Relaxed surfaces of MgRe2N4 (P63/mmc)

Miller indices refer to the conventional cell with roughly a = 5.6 Å, c = 11.6 Å. A slab's termination, or an adsorbate's site, needn't be the most stable one. Unless it was free, the lattice is the bulk crystal's, which may come from another functional.

A (0001) slab (4 Mg, 16 N and 8 Re atoms), relaxed in r2SCAN:
28
Lattice="5.6244 0 0 -2.8122 4.8708 0 0 0 25.5159" pbc="T T F"
Mg 0 3.247 7.408
N 0 1.627 8.588
N 2.812 1.624 8.615
N -1.403 4.057 8.588
N 1.403 4.057 8.588
Re 0 0 9.835
Re 2.812 0.013 9.841
Re 1.418 2.429 9.841
Re 4.207 2.429 9.841
N 0 1.63 11.089
N 2.812 1.624 11.095
N -1.401 4.056 11.089
N 1.401 4.056 11.089
Mg 0 3.247 12.414
Mg 2.812 1.624 13.102
N 1.412 0.815 14.427
N 4.213 0.815 14.427
N 0 3.247 14.421
N 2.812 3.241 14.427
Re 0 0 15.681
Re -1.394 2.442 15.675
Re 1.394 2.442 15.675
Re 0 4.857 15.675
N 1.409 0.814 16.928
N 4.215 0.814 16.928
N 0 3.247 16.901
N 2.812 3.244 16.928
Mg 2.812 1.624 18.107

A (10-12) slab (12 Mg, 48 N and 24 Re atoms), relaxed in r2SCAN with the first 36 atoms held:
84
Lattice="5.6244 0 0 0 15.1851 0 0 0 25.7279" pbc="T T F"
N 0 8.14 10.827
N 2.812 8.132 10.804
Re 1.408 2.014 10.996
Re 4.217 2.014 10.996
Re 1.408 9.608 10.995
Re 4.217 9.608 10.995
N 0 3.481 11.164
N 2.812 3.489 11.188
N 1.417 0.015 11.432
N 4.207 0.015 11.432
Mg 2.812 12.111 12.032
N 0 10.032 12.41
N 2.812 10.057 12.413
Mg 0 5.019 12.45
N 1.395 6.558 12.687
N 4.23 6.558 12.687
Re 0 0.452 12.864
Re 2.812 0.453 12.863
Re 0 8.043 12.865
Re 2.812 8.045 12.864
N 1.417 1.939 13.041
N 4.207 1.939 13.041
Mg 2.812 3.477 13.277
N 0 13.625 13.315
N 2.812 13.65 13.318
Mg 0 11.57 13.696
N 1.395 8.482 14.296
N 4.23 8.482 14.296
N 0 5.008 14.54
N 2.812 5.016 14.564
Re 1.405 6.483 14.731
Re 4.22 6.483 14.731
Re 1.405 14.074 14.733
Re 4.22 14.074 14.733
N 0 0.364 14.924
N 2.812 0.356 14.9
N 2.805 6.614 7.308
Re 1.378 5.325 7.548
Re 4.231 5.325 7.543
N 5.618 6.66 7.582
N 1.41 3.379 7.687
N 4.202 3.374 7.682
Mg 2.769 8.52 8.381
N 2.885 13.055 8.478
N 4.189 9.979 8.833
N 5.523 13.108 8.757
N 1.45 10.092 8.88
Mg 3.967 14.952 9.031
Re 5.616 3.56 9.127
Re 2.81 3.636 9.174
Re 5.545 11.437 9.291
Re 2.895 11.548 9.304
N 1.375 5.101 9.466
N 4.235 5.096 9.465
N 5.584 1.548 9.561
N 2.835 1.588 9.555
Mg 5.605 6.595 9.707
N 1.371 11.74 10.716
N 4.278 11.735 10.781
Mg 0.171 13.544 11.023
N 1.461 11.993 14.91
N 4.205 11.996 14.97
Mg 2.804 2 15.934
N 0.001 6.974 16.163
N 2.811 7.007 16.171
N 1.43 3.418 16.3
N 4.185 3.417 16.301
Mg 4.222 8.97 16.347
Mg 1.422 8.897 16.383
Re 0.072 12.102 16.375
Re 2.759 12.166 16.357
Re 5.621 4.879 16.549
Re 2.809 4.933 16.626
N 4.259 13.566 16.839
N 0.027 10.419 16.942
N 1.386 13.653 16.855
N 2.82 10.51 16.958
Mg 5.603 15.166 17.261
N 1.37 5.152 18.045
N 4.248 5.152 18.045
N 5.618 1.877 18.272
Re 1.415 3.215 18.279
Re 4.202 3.216 18.28
N 2.807 2.999 19.517

A (10-12) slab (12 Mg, 48 N and 24 Re atoms), relaxed in r2SCAN with the first 36 atoms held:
84
Lattice="5.6244 0 0 0 15.1851 0 0 0 25.7279" pbc="T T F"
N 0 8.14 10.827
N 2.812 8.132 10.804
Re 1.408 2.014 10.996
Re 4.217 2.014 10.996
Re 1.408 9.608 10.995
Re 4.217 9.608 10.995
N 0 3.481 11.164
N 2.812 3.489 11.188
N 1.417 0.015 11.432
N 4.207 0.015 11.432
Mg 2.812 12.111 12.032
N 0 10.032 12.41
N 2.812 10.057 12.413
Mg 0 5.019 12.45
N 1.395 6.558 12.687
N 4.23 6.558 12.687
Re 0 0.452 12.864
Re 2.812 0.453 12.863
Re 0 8.043 12.865
Re 2.812 8.045 12.864
N 1.417 1.939 13.041
N 4.207 1.939 13.041
Mg 2.812 3.477 13.277
N 0 13.625 13.315
N 2.812 13.65 13.318
Mg 0 11.57 13.696
N 1.395 8.482 14.296
N 4.23 8.482 14.296
N 0 5.008 14.54
N 2.812 5.016 14.564
Re 1.405 6.483 14.731
Re 4.22 6.483 14.731
Re 1.405 14.074 14.733
Re 4.22 14.074 14.733
N 0 0.364 14.924
N 2.812 0.356 14.9
N 5.614 5.499 6.204
Re 1.385 5.303 7.442
Re 4.222 5.302 7.441
N 2.802 6.629 7.428
N 1.43 3.373 7.697
N 4.18 3.368 7.693
Mg 2.776 8.496 8.467
N 2.883 13.047 8.478
N 4.195 9.97 8.838
N 5.521 13.113 8.767
N 1.447 10.082 8.885
Mg 3.936 14.946 9.025
Re 5.616 3.588 9.113
Re 2.808 3.648 9.188
Re 5.544 11.439 9.294
Re 2.896 11.541 9.304
N 1.373 5.108 9.425
N 4.234 5.104 9.425
N 2.834 1.589 9.562
N 5.589 1.576 9.565
Mg 5.608 6.514 9.784
N 1.372 11.738 10.717
N 4.277 11.733 10.783
Mg 0.17 13.549 11.015
N 1.461 11.994 14.911
N 4.205 11.997 14.972
Mg 2.804 2 15.936
N 0.001 6.974 16.163
N 2.811 7.006 16.171
N 1.429 3.418 16.299
N 4.186 3.417 16.299
Mg 4.222 8.97 16.347
Mg 1.421 8.896 16.383
Re 0.071 12.102 16.376
Re 2.759 12.165 16.357
Re 5.621 4.877 16.549
Re 2.809 4.932 16.625
N 4.259 13.563 16.84
N 0.026 10.419 16.942
N 1.387 13.652 16.854
N 2.818 10.508 16.957
Mg 5.603 15.164 17.261
N 1.37 5.147 18.045
N 4.247 5.147 18.045
N 5.617 1.873 18.272
Re 1.415 3.209 18.278
Re 4.2 3.21 18.279
N 2.807 2.996 19.517

A (10-11) slab (12 Mg, 48 N and 24 Re atoms), relaxed in r2SCAN with the first 32 atoms held:
84
Lattice="5.6244 0 0 2.8122 12.6258 0 0 0 28.1961" pbc="T T F"
N 5.624 4.417 11.75
N 2.812 4.392 11.754
N 5.624 0.717 11.949
N 2.812 0.692 11.952
Mg 2.812 2.543 12.726
N 2.812 6.707 12.721
N 5.624 6.692 12.701
Re 1.408 5.241 12.975
Re 4.217 5.241 12.975
Re 2.812 11.554 12.975
Re 5.624 11.554 12.976
N 4.23 10.082 13.246
N 7.019 10.082 13.246
Mg 5.624 8.542 13.475
N 1.417 3.46 13.983
N 4.207 3.46 13.983
N 4.23 12.396 14.213
N 7.019 12.396 14.213
Mg 2.812 7.314 14.721
N 1.417 5.775 14.95
N 4.207 5.775 14.95
Re 2.812 4.303 15.22
Re 5.624 4.302 15.221
Re 4.22 10.615 15.221
Re 7.029 10.615 15.221
Mg 2.812 0.688 15.47
N 5.624 9.15 15.475
N 2.812 9.164 15.495
N 2.812 2.538 16.244
N 5.624 2.513 16.248
N 2.812 11.439 16.446
N 5.624 11.464 16.442
N 5.624 2.481 7.356
N 5.624 6.485 7.396
N 2.812 8.513 8.01
Mg 5.624 4.508 8.059
Re 4.268 7.318 8.539
Re 6.98 7.318 8.539
N 5.624 8.75 8.502
Re 5.624 1.19 8.554
Mg 2.812 10.552 8.637
N 4.176 12.232 8.632
N 7.072 12.232 8.632
Re 2.812 1 8.671
N 1.415 5.446 9.42
N 4.21 5.446 9.42
N 1.417 1.799 9.866
N 4.207 1.799 9.866
N 4.226 7.665 10.523
N 7.023 7.665 10.523
Mg 5.624 9.203 10.464
Re 2.812 6.198 10.715
Re 5.624 6.17 10.726
Re 4.192 12.529 10.72
Re 7.056 12.529 10.72
N 2.812 11.059 10.905
N 5.624 11.101 10.967
Mg 5.624 2.586 11.117
Mg 5.624 0.644 17.079
N 2.812 4.756 17.229
N 5.624 4.797 17.291
Re 1.38 3.327 17.476
Re 4.244 3.327 17.476
Re 2.812 9.686 17.47
Re 5.624 9.658 17.481
Mg 2.812 6.653 17.732
N 4.211 8.192 17.673
N 7.038 8.192 17.673
N 1.417 1.432 18.33
N 4.207 1.432 18.33
N 4.227 10.41 18.776
N 7.022 10.41 18.776
Re 2.812 2.231 19.525
Re 5.624 2.041 19.642
N 1.364 3.624 19.564
N 4.26 3.624 19.564
Mg 5.624 5.304 19.559
N 2.812 7.106 19.694
Re 4.168 8.538 19.657
Re 7.081 8.538 19.657
Mg 2.812 11.348 20.137
N 5.624 7.343 20.186
N 5.624 0.749 20.84
N 2.812 9.371 20.8

A (20-25) slab (28 Mg, 112 N and 56 Re atoms), relaxed in r2SCAN with the first 76 atoms held:
196
Lattice="5.6244 0 0 2.8122 33.7027 0 0 0 25.465" pbc="T T F"
Mg 2.812 7.104 10.724
N 4.23 17.335 10.84
N 7.019 17.335 10.84
N 2.812 0.47 10.853
N 5.624 0.494 10.859
N 1.395 3.977 10.969
N 4.23 3.977 10.969
N 2.812 20.809 10.958
N 5.624 20.815 10.982
Mg 5.624 32.088 11.004
N 1.417 8.607 11.129
N 4.207 8.607 11.129
Mg 5.624 14.199 11.094
N 2.812 25.477 11.14
N 5.624 25.472 11.116
N 2.812 12.09 11.239
N 5.624 12.114 11.245
N 4.23 28.952 11.258
N 7.019 28.952 11.258
Mg 5.624 5.48 11.374
Re 2.812 10.064 11.471
Re 5.624 10.065 11.47
Re 4.22 26.917 11.469
Re 7.029 26.917 11.469
Re 1.408 0.759 12.312
Re 4.217 0.759 12.312
Re 2.812 17.611 12.312
Re 5.624 17.612 12.31
Mg 2.812 22.196 12.407
N 2.812 15.561 12.537
N 5.624 15.585 12.543
N 4.23 32.426 12.523
N 7.019 32.426 12.523
N 5.624 2.198 12.641
N 2.812 2.203 12.666
Mg 2.812 13.477 12.688
N 4.23 19.069 12.652
N 7.019 19.069 12.652
N 2.812 6.861 12.799
N 5.624 6.866 12.824
N 4.207 23.698 12.813
N 7.042 23.698 12.813
Mg 5.624 29.29 12.777
N 1.417 10.341 12.942
N 4.207 10.341 12.942
N 2.812 27.182 12.922
N 5.624 27.206 12.928
Mg 5.624 20.571 13.058
Re 1.408 8.306 13.153
Re 4.217 8.306 13.153
Re 2.812 25.155 13.155
Re 5.624 25.156 13.153
Re 1.408 15.85 13.996
Re 4.217 15.85 13.996
Re 2.812 32.702 13.995
Re 5.624 32.703 13.994
Mg 5.624 3.584 14.091
N 1.417 13.815 14.207
N 4.207 13.815 14.207
N 2.812 30.653 14.22
N 5.624 30.677 14.226
N 1.417 0.458 14.336
N 4.207 0.458 14.336
N 2.812 17.295 14.349
N 5.624 17.29 14.325
Mg 2.812 28.568 14.371
N 1.395 5.087 14.496
N 4.23 5.087 14.496
Mg 2.812 10.679 14.461
N 2.812 21.952 14.483
N 5.624 21.958 14.507
N 2.812 8.595 14.612
N 5.624 8.571 14.606
N 4.207 25.432 14.625
N 7.042 25.432 14.625
Mg 2.812 1.96 14.741
N 1.434 7.552 7.336
N 4.191 7.552 7.336
N 5.624 24.251 7.318
N 5.624 4.19 7.434
Re 2.812 6.156 7.44
Mg 5.624 11.213 7.362
N 2.812 4.163 7.452
Re 5.624 6.239 7.493
N 4.224 21.016 7.471
N 7.025 21.016 7.471
Re 4.185 22.968 7.517
Re 7.064 22.968 7.517
Mg 5.624 2.178 7.583
N 4.152 32.227 7.613
N 7.096 32.227 7.613
N 2.812 24.299 7.736
N 2.812 29.319 7.745
N 5.624 29.345 7.736
N 1.394 12.618 7.752
N 4.23 12.618 7.752
Mg 2.812 8.965 7.992
N 2.812 15.714 7.978
N 5.624 15.783 7.995
Re 4.204 30.607 8.233
Re 7.045 30.607 8.233
Re 2.812 14.002 8.4
Re 5.624 14.056 8.389
Mg 4.209 17.137 8.724
Mg 7.04 17.136 8.724
Mg 5.624 25.863 8.696
Re 1.415 4.315 8.938
Re 4.209 4.315 8.938
Re 2.812 21.062 8.924
Re 5.624 21.141 8.978
N 1.38 2.265 9.117
N 4.245 2.265 9.117
N 2.812 18.979 9.14
N 5.624 19.033 9.149
Mg 2.812 32.936 9.212
N 2.812 5.752 9.33
N 5.624 10.49 9.342
N 5.624 5.795 9.366
N 2.812 10.454 9.389
N 4.19 22.566 9.409
N 7.058 22.566 9.409
N 4.228 27.237 9.427
N 7.021 27.237 9.427
N 5.624 30.728 9.675
N 2.812 30.833 9.713
Re 1.412 11.9 9.788
Re 4.212 11.9 9.788
N 1.45 13.982 9.827
N 4.174 13.982 9.827
Mg 2.812 24.055 9.831
Re 2.812 28.696 9.811
Re 5.624 28.675 9.786
Re 2.812 2.524 10.611
Re 5.624 2.529 10.618
Re 4.219 19.354 10.628
Re 7.029 19.354 10.628
Re 5.624 6.535 14.847
Re 4.217 23.413 14.837
Re 7.032 23.413 14.837
Re 2.812 6.54 14.854
Mg 5.624 18.712 15.634
N 4.263 28.785 15.638
N 6.986 28.785 15.638
Re 2.812 14.092 15.679
Re 5.624 14.071 15.654
Re 4.224 30.867 15.677
Re 7.025 30.867 15.677
N 5.624 11.934 15.752
N 2.812 12.039 15.79
N 1.415 15.53 16.038
N 4.209 15.53 16.038
N 2.812 3.312 16.135
N 5.624 3.269 16.099
N 4.246 20.201 16.056
N 7.003 20.201 16.056
N 2.812 32.277 16.123
N 5.624 32.313 16.076
N 1.38 6.8 16.348
N 4.245 6.8 16.348
Mg 5.624 9.831 16.253
N 2.812 23.734 16.316
N 5.624 23.788 16.325
Re 1.415 4.749 16.527
Re 4.209 4.749 16.527
Re 2.812 21.626 16.487
Re 5.624 21.705 16.541
Mg 4.228 25.631 16.741
Mg 7.021 25.63 16.741
Mg 2.812 16.904 16.769
Re 2.812 28.711 17.076
Re 5.624 28.765 17.065
Re 1.392 12.16 17.232
Re 4.233 12.16 17.232
Mg 2.812 0.099 17.473
N 2.812 26.984 17.47
N 5.624 27.054 17.487
N 2.812 13.422 17.729
N 5.624 13.448 17.72
N 5.624 18.468 17.729
N 4.206 30.149 17.713
N 7.042 30.149 17.713
Mg 5.624 6.887 17.882
N 1.34 10.54 17.852
N 4.284 10.54 17.852
Re 4.252 19.799 17.948
Re 6.997 19.799 17.948
Re 5.624 2.826 17.972
Re 2.812 2.909 18.025
N 2.812 4.902 18.013
N 5.624 4.875 18.031
N 4.213 21.751 17.994
N 7.036 21.751 17.994
N 1.434 1.512 18.129
N 4.191 1.512 18.129
N 2.812 18.516 18.147
Mg 2.812 31.554 18.103
